Relaxed point defects in MgGa2SiN4 (I-42m)

Each is one defect in a periodic cell, named by the atoms that it adds and removes. Nearby atoms may have rearranged, and its site needn't be the most stable one. Unless it was free, the lattice is the bulk crystal's, which may come from another functional.

One N vacancy (Ga20Mg10N39Si10, charge +3), relaxed in r2SCAN:
79
Lattice="-4.5381 0 8.505 -9.0762 4.5381 0 -6.8072 -6.8072 -4.2525" pbc="T T T"
N -8.077 -5.544 -3.231
N -10.086 -3.54 -3.231
Ga -13.348 -2.486 -2.35
Ga -7.017 -4.265 -2.348
Ga -11.318 -4.591 -2.142
Ga -9.122 -2.23 -2.145
Ga -11.315 0.028 -2.119
N -10.328 -5.808 -1.011
N -12.335 -3.305 -1.01
N -7.844 -3.26 -1.011
N -10.356 -1.259 -1.02
N -5.806 -1.273 -1.031
N -12.315 1.301 -1.044
N -7.815 1.252 -1.033
Mg -9.098 -4.532 0.014
Si -11.334 -2.269 0.004
Si -6.806 -2.255 -0.002
Mg -9.069 -0.008 0.005
Mg -4.542 -0.027 0.01
Mg -0.008 0.001 -0.001
Si -6.804 2.227 -0.023
Si -11.312 2.293 0.001
Mg -13.455 0.161 0.119
Si -16.123 -2.514 0.282
N -10.347 -3.268 1.034
N -5.813 -3.293 1.003
N -12.37 -1.274 1.005
N -7.805 -1.274 1.026
N -3.254 -1.264 1.036
N -10.328 1.272 1.027
N -5.803 1.255 1.021
N -7.816 3.265 1.011
N -14.861 -3.292 1.059
N -16.898 -1.25 1.057
Ga -11.353 -4.539 2.119
Ga -9.067 -2.268 2.123
Ga -4.536 -2.255 2.138
Ga -11.324 0.004 2.126
Ga -6.806 -0.012 2.13
Ga -2.293 0.015 2.126
Ga -9.047 2.229 2.121
Ga -18.229 -2.295 2.181
Ga -13.594 -2.25 2.155
Ga -15.869 0.026 2.16
N -10.094 -5.538 3.245
N -17.147 -3.534 3.237
N -12.607 -3.533 3.236
N -8.076 -3.54 3.242
N -14.617 -0.999 3.222
N -10.064 -0.998 3.214
N -5.539 -1.006 3.226
N -12.617 0.987 3.201
N -8.06 1.005 3.232
N -10.029 3.572 3.203
Si -13.637 -4.531 4.227
Si -9.082 -4.542 4.243
Mg -15.84 -2.271 4.207
Mg -11.339 -2.217 4.203
Si -13.613 0.004 4.248
Si -9.067 0.002 4.247
Mg -11.383 2.226 4.236
Mg -6.806 -2.26 4.258
Si -4.539 -0.006 4.253
Mg -6.799 2.238 4.262
N -10.068 -3.532 5.298
N -17.151 -0.995 5.3
N -12.613 -1.008 5.267
N -8.071 -0.997 5.273
N -14.615 1.006 5.265
N -10.087 1.007 5.264
N -5.532 0.998 5.281
N -12.598 3.524 5.266
Ga -9.055 -2.233 6.388
Ga -11.353 -0.011 6.372
Ga -6.791 -0.014 6.37
Ga -9.103 2.183 6.438
Ga -13.615 2.26 6.375
N -5.78 -1.255 7.479
N -7.805 1.238 7.488

One N vacancy (Ga20Mg10N39Si10, charge -3), loosely relaxed in r2SCAN:
79
Lattice="-4.5381 0 8.505 -9.0762 4.5381 0 -6.8072 -6.8072 -4.2525" pbc="T T T"
Mg -15.864 -2.25 -4.175
N -10.085 -3.525 -3.264
N -8.103 -5.537 -3.25
Ga -11.306 -4.551 -2.132
Ga -9.095 -2.252 -2.146
Ga -11.384 -0.017 -2.142
Ga -6.705 -4.657 -2.015
Ga -13.746 -2.194 -2.006
N -10.318 -5.837 -1.02
N -12.247 -3.34 -1.029
N -7.874 -3.177 -1.029
N -10.349 -1.241 -1.032
N -5.797 -1.249 -1.029
N -12.383 1.238 -1.007
N -7.813 1.228 -1.031
Mg -13.825 -0.205 -0.125
Mg -9.02 -4.556 -0.015
Mg -13.62 -4.477 -0.015
Si -11.326 -2.289 -0.021
Si -6.829 -2.251 -0.018
Mg -9.088 -0.004 0.01
Mg -4.523 -0.024 0.021
Si -11.361 2.249 0.002
Si -6.813 2.234 0.011
Si -15.704 -2.1 0.077
N -10.315 -3.275 1.03
N -5.806 -3.248 0.997
N -12.334 -1.273 0.999
N -3.257 -1.275 1.042
N -7.806 -1.235 1.038
N -5.787 1.237 1.028
N -10.34 1.273 1.036
N -7.817 3.214 0.992
N -14.904 -3.361 1.119
N -16.974 -1.304 1.123
Ga -11.337 -4.533 2.127
Ga -13.645 -2.257 2.075
Ga -9.066 -2.27 2.128
Ga -4.545 -2.284 2.105
Ga -15.867 -0.034 2.07
Ga -11.365 -0.004 2.101
Ga -6.801 0.004 2.144
Ga -2.215 0.012 2.138
Ga -9.055 2.307 2.147
Ga -18.189 -2.287 2.177
N -17.171 -3.579 3.246
N -12.621 -3.535 3.206
N -8.044 -3.523 3.194
N -14.598 -0.991 3.232
N -10.082 -0.988 3.215
N -5.538 -1.012 3.237
N -12.596 1.028 3.233
N -8.064 1.007 3.242
N -9.974 3.629 3.241
N -10.106 -5.537 3.254
Si -13.612 -4.541 4.239
Si -9.061 -4.517 4.237
Mg -15.897 -2.276 4.218
Mg -11.361 -2.276 4.229
Mg -6.81 -2.281 4.25
Si -13.613 0.013 4.245
Si -9.077 0.001 4.249
Mg -11.289 2.334 4.234
Si -4.529 -0.007 4.255
N -10.057 -3.461 5.19
N -17.098 -0.987 5.192
N -12.611 -0.997 5.251
N -8.066 -0.996 5.276
N -14.616 1.009 5.28
N -10.099 0.992 5.261
N -5.539 1.004 5.268
N -12.623 3.512 5.286
Ga -9.094 -2.292 6.367
Ga -11.351 -0.015 6.36
Ga -6.798 0.004 6.382
Ga -9.093 2.229 6.406
Ga -13.617 2.256 6.392
N -5.805 -1.275 7.494
N -7.817 1.228 7.503

One N vacancy (Ga20Mg10N39Si10, charge +1), loosely relaxed in r2SCAN:
79
Lattice="-4.5381 0 8.505 -9.0762 4.5381 0 -6.8072 -6.8072 -4.2525" pbc="T T T"
N -8.058 -5.55 -3.223
N -10.074 -3.541 -3.221
Ga -11.348 -4.54 -2.131
Ga -6.81 -4.536 -2.138
Ga -13.611 -2.273 -2.136
Ga -9.073 -2.272 -2.127
Ga -11.327 0.007 -2.123
N -10.343 -5.801 -1.024
N -12.363 -3.266 -1.021
N -7.798 -3.291 -1.019
N -10.338 -1.271 -1.023
N -5.8 -1.269 -1.023
N -12.342 1.268 -1.03
N -7.809 1.273 -1.017
Mg -9.086 -4.533 -0.003
Si -11.347 -2.266 -0.003
Si -6.798 -2.274 -0.001
Mg -13.59 0.02 -0.015
Mg -9.069 -0.006 0
Mg -4.54 -0.003 0.006
Si -11.338 2.271 -0.002
Si -6.802 2.273 0.001
Si -15.941 -2.333 0.056
N -14.867 -3.271 1.021
N -10.349 -3.271 1.02
N -5.794 -3.298 1.009
N -16.878 -1.251 1.015
N -12.37 -1.262 1.005
N -7.805 -1.279 1.021
N -3.269 -1.268 1.024
N -10.34 1.26 1.021
N -5.806 1.268 1.026
N -7.817 3.287 1.03
Ga -11.349 -4.539 2.119
Ga -18.163 -2.279 2.133
Ga -13.606 -2.261 2.141
Ga -9.077 -2.271 2.122
Ga -4.532 -2.276 2.125
Ga -15.872 0.006 2.141
Ga -11.347 -0.004 2.122
Ga -6.806 -0.009 2.124
Ga -2.284 0.006 2.115
Ga -9.068 2.25 2.112
N -10.074 -5.54 3.221
N -17.141 -3.527 3.232
N -12.606 -3.533 3.23
N -8.069 -3.537 3.231
N -14.621 -1.01 3.24
N -10.084 -1.01 3.226
N -5.538 -1.012 3.222
N -12.609 0.995 3.226
N -8.073 0.998 3.224
N -10.064 3.546 3.205
Si -9.074 -4.54 4.246
Si -9.078 -0.003 4.247
Si -4.539 -0.004 4.247
Mg -11.349 2.259 4.247
Mg -6.804 2.255 4.246
Si -13.608 -4.535 4.254
Mg -15.878 -2.274 4.271
Mg -11.345 -2.268 4.263
Mg -6.804 -2.267 4.256
Si -13.61 -0.002 4.258
N -10.073 -3.547 5.29
N -17.155 -0.998 5.294
N -12.607 -1.004 5.285
N -8.074 -1.004 5.272
N -14.614 1.005 5.274
N -10.077 1.008 5.273
N -5.542 0.999 5.273
N -12.602 3.533 5.268
Ga -9.067 -2.259 6.381
Ga -11.343 0.004 6.385
Ga -6.806 -0.004 6.375
Ga -9.081 2.249 6.397
Ga -13.611 2.267 6.377
N -5.801 -1.267 7.476
N -7.805 1.26 7.487
Mg -4.54 -0.002 8.487

One N vacancy (Ga20Mg10N39Si10, charge -1), loosely relaxed in r2SCAN:
79
Lattice="-4.5381 0 8.505 -9.0762 4.5381 0 -6.8072 -6.8072 -4.2525" pbc="T T T"
N -8.039 -5.521 -3.208
N -10.079 -3.53 -3.234
Ga -11.332 -4.534 -2.119
Ga -6.665 -4.495 -2.064
Ga -9.092 -2.252 -2.13
Ga -11.383 0.004 -2.122
Ga -13.841 -2.294 -1.892
N -10.318 -5.808 -1.017
N -12.317 -3.304 -1.014
N -7.846 -3.197 -1.032
N -10.365 -1.247 -1.024
N -5.795 -1.25 -1.019
N -12.363 1.296 -1.038
N -7.816 1.267 -1.009
Mg -13.706 0.002 -0.135
Mg -9.013 -4.543 -0.031
Si -15.724 -2.452 -0.041
Si -11.354 -2.277 -0.012
Si -6.815 -2.256 -0.009
Mg -9.081 -0.013 -0.001
Mg -4.536 -0.012 0.036
Si -11.352 2.278 -0.011
Si -6.823 2.287 0.022
N -16.751 -1.313 0.922
N -10.328 -3.265 1.018
N -5.798 -3.269 1.01
N -12.415 -1.267 0.98
N -7.801 -1.253 1.04
N -3.258 -1.265 1.038
N -10.362 1.248 0.996
N -5.807 1.276 1.033
N -7.848 3.277 1.025
N -14.866 -3.399 1.149
Ga -11.326 -4.536 2.116
Ga -18.087 -2.277 2.08
Ga -13.631 -2.297 2.15
Ga -9.068 -2.273 2.134
Ga -4.534 -2.274 2.115
Ga -15.848 -0.027 2.096
Ga -11.383 -0.004 2.085
Ga -6.804 0.006 2.136
Ga -2.233 0.016 2.125
Ga -9.091 2.242 2.096
N -10.032 -5.547 3.178
N -8.03 -3.564 3.201
N -12.599 -3.547 3.23
N -10.091 -0.975 3.195
N -5.529 -1.003 3.227
N -12.624 0.996 3.223
N -8.074 1.009 3.224
N -10.076 3.497 3.208
N -17.157 -3.534 3.251
N -14.633 -1.024 3.259
Mg -11.322 -6.771 4.247
Si -9.075 -4.523 4.244
Mg -6.805 -2.269 4.242
Mg -11.37 -2.233 4.218
Si -9.084 0.01 4.241
Mg -11.343 2.254 4.244
Si -13.593 -4.545 4.274
Mg -15.942 -2.263 4.326
Si -13.629 0.003 4.257
Si -4.52 -0.003 4.25
Mg -6.798 2.265 4.255
N -10.065 -3.424 5.139
N -12.62 -0.987 5.277
N -8.064 -0.986 5.256
N -14.63 1.009 5.282
N -10.087 0.997 5.287
N -5.527 0.995 5.276
N -12.59 3.526 5.27
N -17.244 -1.011 5.36
Ga -9.091 -2.256 6.343
Ga -11.352 0 6.388
Ga -6.803 0.005 6.38
Ga -13.611 2.272 6.387
Ga -9.089 2.213 6.463
N -5.795 -1.256 7.483
N -7.797 1.224 7.533

One N vacancy (Ga20Mg10N39Si10, charge +2, atomic moments summing to 0.5 μB), loosely relaxed in r2SCAN:
79
Lattice="-4.5381 0 8.505 -9.0762 4.5381 0 -6.8072 -6.8072 -4.2525" pbc="T T T"
N -8.068 -5.546 -3.228
N -10.079 -3.541 -3.226
Ga -6.912 -4.396 -2.24
Ga -13.48 -2.375 -2.236
Ga -11.331 -4.567 -2.138
Ga -9.095 -2.253 -2.138
Ga -11.318 0.02 -2.119
N -10.334 -5.805 -1.017
N -12.344 -3.29 -1.014
N -7.823 -3.272 -1.011
N -10.345 -1.267 -1.022
N -5.803 -1.269 -1.026
N -12.332 1.281 -1.036
N -7.812 1.264 -1.023
Mg -9.093 -4.532 0.008
Si -11.339 -2.267 0.002
Si -6.8 -2.263 0.002
Mg -9.069 -0.007 0.002
Mg -4.54 -0.014 0.008
Mg -13.546 0.066 0.022
Si -11.328 2.279 -0.001
Si -6.801 2.251 -0.009
Si -16.029 -2.42 0.169
N -14.863 -3.284 1.043
N -10.348 -3.269 1.029
N -5.802 -3.297 1.004
N -16.891 -1.252 1.041
N -12.372 -1.268 1.003
N -7.805 -1.275 1.025
N -3.262 -1.267 1.029
N -10.336 1.265 1.024
N -5.804 1.262 1.024
N -7.818 3.276 1.022
Ga -11.351 -4.54 2.119
Ga -13.598 -2.255 2.15
Ga -9.073 -2.267 2.123
Ga -4.534 -2.27 2.127
Ga -11.341 0.001 2.12
Ga -6.804 -0.011 2.127
Ga -2.291 0.01 2.118
Ga -9.059 2.236 2.115
Ga -18.196 -2.29 2.16
Ga -15.868 0.016 2.152
N -10.083 -5.538 3.234
N -17.143 -3.532 3.235
N -12.605 -3.532 3.233
N -8.071 -3.536 3.235
N -14.619 -1.005 3.233
N -10.076 -1.002 3.219
N -5.536 -1.01 3.222
N -12.613 0.992 3.214
N -8.066 1.002 3.228
N -10.051 3.555 3.203
Si -13.621 -4.53 4.24
Si -9.075 -4.538 4.243
Mg -15.86 -2.274 4.243
Mg -11.343 -2.241 4.235
Si -9.073 0 4.247
Mg -11.366 2.243 4.243
Mg -6.803 -2.262 4.256
Si -13.611 0.002 4.253
Si -4.538 -0.006 4.25
Mg -6.8 2.245 4.255
N -10.067 -3.533 5.29
N -17.148 -0.993 5.293
N -12.61 -1.005 5.277
N -8.071 -0.999 5.271
N -14.614 1.006 5.27
N -10.082 1.008 5.269
N -5.536 0.998 5.277
N -12.599 3.529 5.268
Ga -9.058 -2.242 6.386
Ga -11.348 -0.003 6.379
Ga -6.799 -0.008 6.372
Ga -9.094 2.217 6.416
Ga -13.613 2.264 6.377
N -5.793 -1.263 7.478
N -7.805 1.251 7.487
Mg -4.545 -0.002 8.495

One N vacancy (Ga20Mg10N39Si10, charge -2, atomic moments summing to 0.5 μB), loosely relaxed in r2SCAN:
79
Lattice="-4.5381 0 8.505 -9.0762 4.5381 0 -6.8072 -6.8072 -4.2525" pbc="T T T"
Mg -15.867 -2.248 -4.217
N -10.082 -3.526 -3.254
N -8.074 -5.526 -3.235
Ga -11.309 -4.552 -2.132
Ga -9.097 -2.248 -2.141
Ga -11.384 -0.007 -2.124
Ga -6.707 -4.564 -2.028
Ga -13.769 -2.295 -1.956
N -10.316 -5.827 -1.02
N -12.259 -3.334 -1.023
N -7.873 -3.181 -1.027
N -5.8 -1.251 -1.023
N -10.354 -1.242 -1.023
N -7.812 1.241 -1.027
N -12.383 1.256 -1.013
Mg -13.788 -0.122 -0.131
Mg -13.61 -4.505 -0.007
Mg -9.025 -4.548 -0.018
Si -11.333 -2.286 -0.012
Si -6.826 -2.254 -0.011
Si -15.68 -2.236 -0.005
Mg -9.083 -0.006 0.009
Mg -4.526 -0.019 0.02
Si -11.36 2.258 -0.003
Si -6.812 2.253 0.005
N -10.32 -3.27 1.033
N -5.807 -3.261 1.007
N -16.875 -1.302 1.029
N -12.371 -1.271 0.99
N -3.258 -1.27 1.04
N -7.805 -1.245 1.045
N -10.349 1.264 1.022
N -5.792 1.252 1.025
N -7.827 3.234 0.991
N -14.879 -3.362 1.123
Ga -11.333 -4.536 2.124
Ga -18.139 -2.276 2.124
Ga -13.636 -2.273 2.116
Ga -9.066 -2.273 2.139
Ga -4.541 -2.28 2.109
Ga -15.871 -0.026 2.09
Ga -11.373 -0.004 2.094
Ga -6.8 0.006 2.14
Ga -2.221 0.015 2.129
Ga -9.065 2.282 2.123
N -10.076 -5.546 3.222
N -17.162 -3.556 3.242
N -12.61 -3.538 3.216
N -8.044 -3.546 3.213
N -14.619 -1.002 3.245
N -10.086 -0.982 3.209
N -5.535 -1.008 3.233
N -12.608 1.016 3.23
N -8.066 1.009 3.235
N -10.002 3.589 3.22
Si -9.078 -4.527 4.25
Mg -11.365 -2.256 4.225
Mg -6.809 -2.275 4.25
Si -9.079 0.007 4.246
Mg -11.305 2.307 4.23
Si -13.603 -4.54 4.251
Mg -15.923 -2.267 4.272
Si -13.621 0.011 4.251
Si -4.524 -0.007 4.253
N -10.071 -3.451 5.176
N -17.18 -1.006 5.293
N -12.615 -0.991 5.26
N -8.069 -0.994 5.27
N -14.627 1.007 5.283
N -10.091 1 5.27
N -5.534 0.999 5.271
N -12.607 3.517 5.278
Ga -9.097 -2.279 6.361
Ga -11.349 -0.008 6.368
Ga -6.801 0.003 6.38
Ga -9.087 2.235 6.42
Ga -13.613 2.261 6.388
N -5.805 -1.271 7.487
N -7.808 1.233 7.508

One Mg vacancy (Ga20Mg9N40Si10, charge -2), relaxed in r2SCAN:
79
Lattice="-4.5381 0 8.505 -9.0762 4.5381 0 -6.8072 -6.8072 -4.2525" pbc="T T T"
N -8.135 -5.484 -3.194
N -10.112 -3.502 -3.245
Ga -6.815 -4.587 -2.186
Ga -13.659 -2.275 -2.188
Ga -11.344 -4.539 -2.13
Ga -9.081 -2.28 -2.127
Ga -11.348 -0.001 -2.129
N -10.341 -5.814 -1.03
N -12.348 -3.262 -1.032
N -7.805 -3.278 -1.028
N -14.884 -1.271 -1.031
N -10.337 -1.262 -1.018
N -5.801 -1.268 -1.029
N -12.379 1.231 -1.015
N -7.8 1.255 -1.023
Mg -9.076 -4.556 -0.001
Si -15.889 -2.271 -0.011
Si -11.346 -2.275 -0.003
Si -6.808 -2.274 -0.011
Mg -13.634 -0.021 -0.006
Mg -9.073 0.007 -0.001
Mg -4.515 -0.012 -0.013
Si -11.347 2.264 -0.022
Si -6.802 2.265 0.014
N -14.879 -3.277 1.013
N -10.345 -3.274 1.024
N -5.804 -3.274 1.02
N -16.882 -1.277 1.028
N -12.353 -1.267 1.023
N -7.808 -1.265 1.016
N -3.277 -1.281 1.02
N -5.771 1.231 1.009
N -10.35 1.256 1.016
N -7.749 3.211 1.059
Ga -13.615 -2.279 2.123
Ga -9.071 -2.277 2.124
Ga -4.538 -2.266 2.124
Ga -15.894 0.003 2.126
Ga -11.343 0.001 2.119
Ga -6.804 0.004 2.124
Ga -2.227 0.007 2.069
Ga -9.071 2.317 2.065
Ga -11.339 -4.584 2.174
Ga -18.199 -2.263 2.176
N -10.015 -5.477 3.18
N -17.146 -3.547 3.222
N -12.619 -3.53 3.227
N -8.034 -3.496 3.247
N -14.615 -1.002 3.223
N -10.083 -1.008 3.226
N -5.542 -1.008 3.233
N -12.61 1.001 3.23
N -8.084 1 3.216
N -10.084 3.53 3.224
Si -9.075 -4.533 4.232
Mg -15.905 -2.259 4.237
Mg -11.345 -2.282 4.248
Si -9.073 0.001 4.247
Mg -11.349 2.283 4.25
Mg -6.808 2.27 4.228
Si -13.618 -4.537 4.265
Mg -6.787 -2.249 4.299
Si -13.615 0 4.257
Si -4.534 0.005 4.254
N -10.076 -3.529 5.268
N -17.144 -0.993 5.267
N -12.606 -1.012 5.271
N -8.079 -0.988 5.287
N -14.6 0.998 5.289
N -10.088 1.006 5.265
N -5.547 1.01 5.267
N -12.612 3.534 5.275
Ga -9.072 -2.279 6.372
Ga -11.345 0.002 6.376
Ga -6.758 -0.001 6.429
Ga -13.616 2.317 6.437
Ga -9.076 2.267 6.375
N -5.866 -1.328 7.435
N -7.814 1.275 7.475

One Ga vacancy (Ga19Mg10N40Si10, charge -3), relaxed in r2SCAN:
79
Lattice="-4.5381 0 8.505 -9.0762 4.5381 0 -6.8072 -6.8072 -4.2525" pbc="T T T"
Mg -6.793 -6.712 -4.154
N -8.185 -5.622 -3.302
N -10.1 -3.522 -3.248
Ga -11.319 -4.532 -2.122
Ga -9.061 -2.297 -2.106
Ga -13.627 -2.248 -2.107
Ga -11.363 -0.001 -2.133
N -10.339 -5.813 -1.012
N -12.323 -3.295 -1.02
N -14.791 -1.39 -0.955
N -10.366 -1.244 -1.027
N -5.796 -1.235 -1.013
N -12.34 1.28 -1.031
N -7.814 1.254 -1.022
N -7.901 -3.145 -0.943
Mg -8.992 -4.536 -0.079
Mg -13.694 0.005 -0.108
Mg -13.612 -4.519 0.019
Si -15.842 -2.284 -0.027
Si -11.343 -2.267 -0.004
Si -6.846 -2.252 -0.018
Mg -9.075 -0.023 0.004
Mg -4.524 -0.005 0.014
Si -11.347 2.269 0.002
Si -6.812 2.266 0.004
N -10.338 -3.275 1.023
N -5.803 -3.254 1.002
N -16.878 -1.297 1.011
N -12.357 -1.255 1.013
N -3.284 -1.294 1.035
N -10.338 1.258 1.022
N -5.795 1.271 1.031
N -7.808 3.263 1.019
N -14.901 -3.315 1.065
N -7.792 -1.213 1.077
Ga -11.332 -4.527 2.145
Ga -18.149 -2.251 2.125
Ga -13.615 -2.281 2.111
Ga -9.064 -2.276 2.127
Ga -4.554 -2.281 2.112
Ga -15.869 -0.009 2.068
Ga -11.353 -0.015 2.123
Ga -2.238 0.024 2.105
Ga -9.08 2.28 2.126
Ga -6.798 0.021 2.153
N -10.056 -5.532 3.226
N -8.018 -3.553 3.172
N -17.167 -3.542 3.227
N -12.632 -3.548 3.223
N -14.614 -1.003 3.211
N -10.089 -1.004 3.234
N -5.535 -1.003 3.244
N -12.619 1.003 3.225
N -8.073 1.025 3.246
N -10.092 3.507 3.235
Mg -15.882 -2.271 4.232
Mg -6.828 -2.271 4.25
Si -13.619 -0.005 4.244
Mg -11.36 2.272 4.241
Si -13.623 -4.579 4.268
Si -9.059 -4.495 4.26
Mg -11.353 -2.358 4.335
Si -9.081 0.002 4.254
Si -4.532 0.005 4.261
N -9.952 -3.441 5.188
N -17.127 -1.017 5.253
N -12.624 -1.002 5.264
N -8.053 -0.968 5.277
N -14.619 1.01 5.27
N -10.111 0.999 5.26
N -5.533 1.007 5.286
N -12.611 3.531 5.284
Ga -9.104 -2.283 6.354
Ga -11.353 -0.02 6.372
Ga -6.804 0.015 6.405
Ga -13.62 2.274 6.393
Ga -9.103 2.251 6.376
N -5.785 -1.26 7.501
N -7.86 1.264 7.455

One Ga vacancy (Ga19Mg10N40Si10, charge -2, atomic moments summing to 0.7 μB), loosely relaxed in r2SCAN:
79
Lattice="-4.5381 0 8.505 -9.0762 4.5381 0 -6.8072 -6.8072 -4.2525" pbc="T T T"
Mg -6.79 -6.726 -4.16
N -8.189 -5.622 -3.297
N -10.101 -3.523 -3.247
Ga -11.327 -4.536 -2.125
Ga -13.617 -2.262 -2.11
Ga -9.084 -2.275 -2.128
Ga -11.356 0.001 -2.131
N -10.343 -5.815 -1.017
N -12.324 -3.296 -1.02
N -14.778 -1.381 -0.952
N -10.362 -1.247 -1.024
N -5.796 -1.241 -1.021
N -12.336 1.277 -1.026
N -7.814 1.257 -1.023
N -7.918 -3.137 -0.943
Mg -9.011 -4.551 -0.072
Mg -13.671 0.006 -0.084
Mg -13.613 -4.526 0.014
Si -15.851 -2.281 -0.024
Si -11.343 -2.271 -0.002
Si -6.825 -2.246 -0.011
Mg -9.078 -0.012 0.004
Mg -4.526 -0.002 0.011
Si -11.343 2.271 0.006
Si -6.811 2.266 0.001
N -10.332 -3.28 1.018
N -5.805 -3.259 1.004
N -16.878 -1.29 1.011
N -12.353 -1.259 1.015
N -3.284 -1.289 1.032
N -10.338 1.259 1.028
N -5.798 1.268 1.027
N -7.805 3.264 1.022
N -14.896 -3.306 1.055
N -7.8 -1.228 1.061
Ga -11.335 -4.532 2.14
Ga -18.152 -2.257 2.122
Ga -13.615 -2.277 2.112
Ga -9.071 -2.276 2.127
Ga -4.55 -2.279 2.115
Ga -15.872 -0.008 2.08
Ga -11.351 -0.014 2.126
Ga -6.8 0.016 2.146
Ga -2.252 0.013 2.115
Ga -9.077 2.278 2.126
N -10.062 -5.536 3.228
N -17.164 -3.541 3.224
N -12.63 -3.547 3.223
N -8.032 -3.547 3.189
N -14.616 -1.002 3.213
N -10.088 -1.012 3.238
N -5.538 -1.004 3.238
N -12.616 1.004 3.225
N -8.073 1.015 3.24
N -10.088 3.515 3.232
Mg -15.885 -2.271 4.231
Si -13.621 0 4.243
Mg -11.356 2.272 4.242
Si -13.629 -4.565 4.261
Si -9.054 -4.52 4.255
Mg -11.366 -2.34 4.321
Mg -6.819 -2.269 4.251
Si -9.08 -0.002 4.253
Si -4.536 0.002 4.259
N -9.953 -3.435 5.193
N -17.129 -1.019 5.263
N -12.624 -0.998 5.265
N -8.054 -0.977 5.278
N -14.619 1.01 5.273
N -10.104 1 5.261
N -5.536 1.006 5.284
N -12.611 3.531 5.28
Ga -9.081 -2.27 6.372
Ga -11.353 -0.01 6.371
Ga -6.8 0.013 6.401
Ga -13.619 2.277 6.392
Ga -9.099 2.256 6.373
N -5.785 -1.255 7.504
N -7.851 1.265 7.457

One Si vacancy (Ga20Mg10N40Si9, charge -4), relaxed in r2SCAN:
79
Lattice="-4.5381 0 8.505 -9.0762 4.5381 0 -6.8072 -6.8072 -4.2525" pbc="T T T"
Mg -15.891 -2.271 -4.148
N -10.1 -3.522 -3.25
N -8.103 -5.53 -3.2
Ga -11.363 -0.026 -2.155
Ga -6.761 -4.577 -2.111
Ga -11.347 -4.541 -2.137
Ga -9.083 -2.284 -2.143
Ga -13.64 -2.231 -2.131
N -14.723 -1.13 -1.175
N -12.333 -3.275 -1.051
N -12.342 1.254 -1.054
N -10.363 -5.814 -1.045
N -7.819 -3.261 -1.043
N -10.344 -1.279 -1.04
N -5.811 -1.274 -1.026
N -7.813 1.236 -1.026
Mg -9.047 -4.584 -0.01
Mg -13.641 -4.5 -0.015
Si -11.359 -2.274 -0.005
Si -6.81 -2.291 -0.005
Mg -13.646 -0.039 0.002
Mg -9.079 -0.026 -0.019
Mg -4.543 -0.014 -0.005
Si -11.354 2.25 -0.016
Si -6.808 2.25 -0.001
N -10.343 1.21 0.947
N -10.352 -3.274 1.018
N -5.807 -3.264 1.036
N -12.33 -1.263 1.037
N -7.816 -1.275 1.015
N -3.322 -1.298 0.959
N -5.805 1.234 1.022
N -7.794 3.229 1.018
N -14.736 -3.414 1.152
N -17.043 -1.126 1.178
Ga -13.645 -2.311 2.098
Ga -9.081 -2.287 2.131
Ga -4.524 -2.277 2.118
Ga -18.131 -2.223 2.135
Ga -2.239 -0.055 2.149
Ga -15.927 -0.036 2.108
Ga -11.341 0.02 2.114
Ga -6.811 -0.016 2.131
Ga -9.116 2.295 2.145
Ga -11.348 -4.54 2.157
N -10.222 3.379 3.09
N -17.169 -3.58 3.228
N -14.586 -0.98 3.229
N -10.077 -0.987 3.224
N -5.537 -1.014 3.236
N -12.598 1.014 3.245
N -8.064 0.98 3.213
N -10.138 -5.537 3.313
N -12.575 -3.534 3.291
N -8.069 -3.465 3.277
Mg -15.882 -2.276 4.145
Mg -11.345 -2.251 4.246
Si -13.609 0.006 4.245
Si -13.606 -4.546 4.266
Si -9.078 -4.512 4.25
Mg -6.794 -2.262 4.278
Si -9.067 0.009 4.255
Si -4.528 0 4.259
Mg -11.302 2.311 4.281
N -10.072 -3.466 5.235
N -17.092 -1.004 5.184
N -12.611 -0.998 5.28
N -8.056 -0.984 5.293
N -14.601 1.008 5.29
N -10.073 0.982 5.295
N -5.534 1.005 5.272
N -12.626 3.533 5.301
Ga -9.074 -2.282 6.371
Ga -11.335 -0.005 6.372
Ga -6.797 0.031 6.403
Ga -13.606 2.279 6.396
Ga -9.027 2.305 6.355
N -5.793 -1.262 7.498
N -7.806 1.223 7.544
